Relaxed surfaces of Ta6Al7 (R-3m)

Miller indices refer to the conventional cell with roughly a = 5.1 Å, c = 27.8 Å. A slab's termination, or an adsorbate's site, needn't be the most stable one. Unless it was free, the lattice is the bulk crystal's, which may come from another functional.

A (01-12) slab (21 Al and 18 Ta atoms), relaxed in r2SCAN:
39
Lattice="5.1153 0 0 0 9.6732 0 0 0 26.135" pbc="T T F"
Al 1.317 5.135 7.308
Al 3.799 5.135 7.308
Ta 0 2.589 7.738
Al 0 9.469 7.78
Ta 2.558 7.735 7.947
Ta 2.558 0.872 8.466
Al 0 6.967 8.711
Ta 2.558 3.307 9.174
Al 0 4.531 9.597
Ta 0 1.624 10.235
Ta 2.558 6.048 10.153
Al 1.283 8.778 10.176
Al 3.833 8.778 10.176
Ta 2.558 1.223 11.644
Al 1.264 3.775 11.679
Al 3.852 3.775 11.679
Ta 0 6.509 11.88
Al 2.558 8.142 12.302
Ta 0 9.249 12.642
Al 2.558 5.616 13.067
Ta 0 1.982 13.493
Al 2.558 3.09 13.833
Ta 0 4.722 14.255
Ta 2.558 0.335 14.491
Al 1.264 7.456 14.456
Al 3.852 7.456 14.456
Ta 0 9.608 15.9
Al 1.283 2.453 15.959
Al 3.833 2.453 15.959
Ta 2.558 5.183 15.982
Al 0 6.7 16.538
Ta 2.558 7.924 16.961
Al 0 4.264 17.424
Ta 2.558 0.686 17.669
Ta 2.558 3.497 18.188
Al 0 1.763 18.355
Ta 0 8.642 18.397
Al 1.317 6.096 18.827
Al 3.799 6.096 18.827

A (01-12) slab with H added as an adsorbate (42 Al, 1 H and 36 Ta atoms), relaxed in r2SCAN with the first 40 atoms held:
79
Lattice="-10.2306 0 0 -5.1153 -9.6732 0 0 0 26.135" pbc="T T F"
Al -11.547 -4.538 6.058
Al -8.914 -4.538 6.058
Al -6.432 -4.538 6.058
Al -3.799 -4.538 6.058
Ta -10.231 -7.084 6.488
Ta -5.115 -7.084 6.488
Al -10.231 -0.205 6.53
Al -5.115 -0.205 6.53
Ta -7.673 -1.939 6.697
Ta -2.558 -1.939 6.697
Ta -12.788 -8.801 7.216
Ta -7.673 -8.801 7.216
Al -10.231 -2.706 7.461
Al -5.115 -2.706 7.461
Ta -12.788 -6.366 7.924
Ta -7.673 -6.366 7.924
Al -10.231 -5.142 8.347
Al -5.115 -5.142 8.347
Ta -7.673 -3.625 8.903
Ta -2.558 -3.625 8.903
Al -8.948 -0.895 8.926
Al -6.398 -0.895 8.926
Al -3.833 -0.895 8.926
Al -1.283 -0.895 8.926
Ta -10.231 -8.05 8.985
Ta -5.115 -8.05 8.985
Ta -12.788 -8.45 10.394
Ta -7.673 -8.45 10.394
Al -11.494 -5.898 10.429
Al -8.967 -5.898 10.429
Al -6.379 -5.898 10.429
Al -3.852 -5.898 10.429
Ta -10.231 -3.164 10.63
Ta -5.115 -3.164 10.63
Al -7.673 -1.532 11.052
Al -2.558 -1.532 11.052
Ta -10.231 -0.424 11.392
Ta -5.115 -0.424 11.392
Al -7.673 -4.058 11.817
Al -2.558 -4.058 11.817
Ta -10.233 -7.691 12.238
Ta -5.116 -7.693 12.242
Al -12.789 -6.587 12.581
Al -7.673 -6.589 12.577
Ta -5.116 -4.952 13.003
Ta -10.232 -4.949 13.007
Ta -12.787 -9.342 13.239
Ta -7.674 -9.343 13.245
Al -8.97 -2.215 13.208
Al -6.379 -2.217 13.204
Al -3.852 -2.218 13.208
Al -1.267 -2.212 13.219
Ta -5.113 -0.063 14.645
Al -11.514 -7.222 14.707
Al -8.953 -7.206 14.698
Al -6.398 -7.215 14.706
Al -3.833 -7.225 14.709
Ta -7.672 -4.491 14.723
Ta -2.563 -4.492 14.737
Ta -10.234 -0.059 14.666
Al -10.232 -2.978 15.294
Al -5.111 -2.978 15.285
Ta -7.665 -1.756 15.707
Ta -2.563 -1.765 15.74
Al -10.233 -5.414 16.173
Al -5.111 -5.41 16.169
Ta -12.786 -9 16.41
Ta -7.664 -8.953 16.416
Ta -12.792 -6.185 16.942
Ta -7.674 -6.159 16.931
Al -10.217 -7.92 17.099
Al -5.105 -7.909 17.105
Ta -5.162 -1.041 17.142
Ta -10.191 -1.049 17.161
H -1.928 -0.845 17.428
Al -11.547 -3.628 17.585
Al -8.915 -3.586 17.585
Al -6.429 -3.585 17.574
Al -3.803 -3.594 17.576

A (01-12) slab with H added as an adsorbate (42 Al, 1 H and 36 Ta atoms), relaxed in r2SCAN with the first 40 atoms held:
79
Lattice="-10.2306 0 0 -5.1153 -9.6732 0 0 0 26.135" pbc="T T F"
Al -11.547 -4.538 6.058
Al -8.914 -4.538 6.058
Al -6.432 -4.538 6.058
Al -3.799 -4.538 6.058
Ta -10.231 -7.084 6.488
Ta -5.115 -7.084 6.488
Al -10.231 -0.205 6.53
Al -5.115 -0.205 6.53
Ta -7.673 -1.939 6.697
Ta -2.558 -1.939 6.697
Ta -12.788 -8.801 7.216
Ta -7.673 -8.801 7.216
Al -10.231 -2.706 7.461
Al -5.115 -2.706 7.461
Ta -12.788 -6.366 7.924
Ta -7.673 -6.366 7.924
Al -10.231 -5.142 8.347
Al -5.115 -5.142 8.347
Ta -7.673 -3.625 8.903
Ta -2.558 -3.625 8.903
Al -8.948 -0.895 8.926
Al -6.398 -0.895 8.926
Al -3.833 -0.895 8.926
Al -1.283 -0.895 8.926
Ta -10.231 -8.05 8.985
Ta -5.115 -8.05 8.985
Ta -12.788 -8.45 10.394
Ta -7.673 -8.45 10.394
Al -11.494 -5.898 10.429
Al -8.967 -5.898 10.429
Al -6.379 -5.898 10.429
Al -3.852 -5.898 10.429
Ta -10.231 -3.164 10.63
Ta -5.115 -3.164 10.63
Al -7.673 -1.532 11.052
Al -2.558 -1.532 11.052
Ta -10.231 -0.424 11.392
Ta -5.115 -0.424 11.392
Al -7.673 -4.058 11.817
Al -2.558 -4.058 11.817
Ta -10.229 -7.695 12.246
Ta -5.117 -7.689 12.237
Al -12.787 -6.593 12.587
Al -7.669 -6.588 12.582
Ta -10.231 -4.955 12.997
Ta -5.113 -4.952 13.013
Ta -7.671 -9.345 13.243
Al -8.973 -2.228 13.188
Al -6.376 -2.214 13.208
Al -3.853 -2.209 13.216
Al -1.267 -2.222 13.195
Ta -12.785 -9.358 13.259
Ta -10.236 -0.1 14.621
Al -14.056 -7.242 14.718
Al -11.511 -7.218 14.721
Al -8.938 -7.217 14.703
Al -6.388 -7.229 14.708
Ta -7.674 -4.492 14.727
Ta -2.556 -4.493 14.73
Ta -5.124 -0.045 14.699
Al -10.237 -2.982 15.271
Al -5.124 -2.956 15.3
Ta -7.716 -1.748 15.665
Ta -2.524 -1.745 15.701
Al -10.221 -5.395 16.155
Al -5.108 -5.406 16.161
Ta -7.673 -8.987 16.422
Ta -12.703 -8.993 16.509
Ta -12.777 -6.157 16.942
Ta -7.669 -6.177 16.941
Al -5.085 -7.923 17.096
Al -10.154 -7.848 17.105
Ta -10.244 -1.039 17.13
Ta -5.158 -1.016 17.185
Al -11.542 -3.577 17.569
Al -8.914 -3.572 17.56
Al -6.439 -3.58 17.573
Al -3.802 -3.552 17.564
H -11.707 -9.666 17.991

A (01-12) slab with H added as an adsorbate (42 Al, 1 H and 36 Ta atoms), relaxed in r2SCAN with the first 40 atoms held:
79
Lattice="-10.2306 0 0 -5.1153 -9.6732 0 0 0 26.135" pbc="T T F"
Al -11.547 -4.538 6.058
Al -8.914 -4.538 6.058
Al -6.432 -4.538 6.058
Al -3.799 -4.538 6.058
Ta -10.231 -7.084 6.488
Ta -5.115 -7.084 6.488
Al -10.231 -0.205 6.53
Al -5.115 -0.205 6.53
Ta -7.673 -1.939 6.697
Ta -2.558 -1.939 6.697
Ta -12.788 -8.801 7.216
Ta -7.673 -8.801 7.216
Al -10.231 -2.706 7.461
Al -5.115 -2.706 7.461
Ta -12.788 -6.366 7.924
Ta -7.673 -6.366 7.924
Al -10.231 -5.142 8.347
Al -5.115 -5.142 8.347
Ta -7.673 -3.625 8.903
Ta -2.558 -3.625 8.903
Al -8.948 -0.895 8.926
Al -6.398 -0.895 8.926
Al -3.833 -0.895 8.926
Al -1.283 -0.895 8.926
Ta -10.231 -8.05 8.985
Ta -5.115 -8.05 8.985
Ta -12.788 -8.45 10.394
Ta -7.673 -8.45 10.394
Al -11.494 -5.898 10.429
Al -8.967 -5.898 10.429
Al -6.379 -5.898 10.429
Al -3.852 -5.898 10.429
Ta -10.231 -3.164 10.63
Ta -5.115 -3.164 10.63
Al -7.673 -1.532 11.052
Al -2.558 -1.532 11.052
Ta -10.231 -0.424 11.392
Ta -5.115 -0.424 11.392
Al -7.673 -4.058 11.817
Al -2.558 -4.058 11.817
Ta -10.231 -7.693 12.236
Ta -5.115 -7.694 12.246
Al -12.792 -6.585 12.582
Al -7.669 -6.585 12.582
Ta -10.231 -4.957 13.004
Ta -5.115 -4.937 12.994
Ta -12.793 -9.337 13.246
Ta -7.668 -9.337 13.246
Al -8.967 -2.212 13.217
Al -6.379 -2.214 13.207
Al -3.852 -2.214 13.207
Al -1.264 -2.212 13.217
Al -11.511 -7.211 14.698
Al -8.95 -7.211 14.698
Al -6.393 -7.218 14.708
Al -3.837 -7.218 14.708
Ta -7.666 -4.489 14.725
Ta -2.565 -4.489 14.725
Ta -10.231 -0.065 14.694
Ta -5.115 -0.055 14.654
Al -10.231 -2.999 15.288
Al -5.115 -3.002 15.279
Ta -7.666 -1.771 15.721
Ta -2.565 -1.771 15.721
Al -10.231 -5.423 16.189
Al -5.115 -5.438 16.18
Ta -12.768 -8.991 16.375
Ta -7.693 -8.991 16.375
Ta -12.805 -6.204 16.935
Ta -7.656 -6.204 16.935
Al -10.231 -7.923 17.091
Ta -5.115 -1.059 17.14
Al -5.115 -7.957 17.194
Ta -10.231 -1.065 17.208
Al -11.548 -3.599 17.578
Al -8.914 -3.599 17.578
Al -6.431 -3.599 17.575
Al -3.8 -3.599 17.575
H -5.115 -9.331 18.44
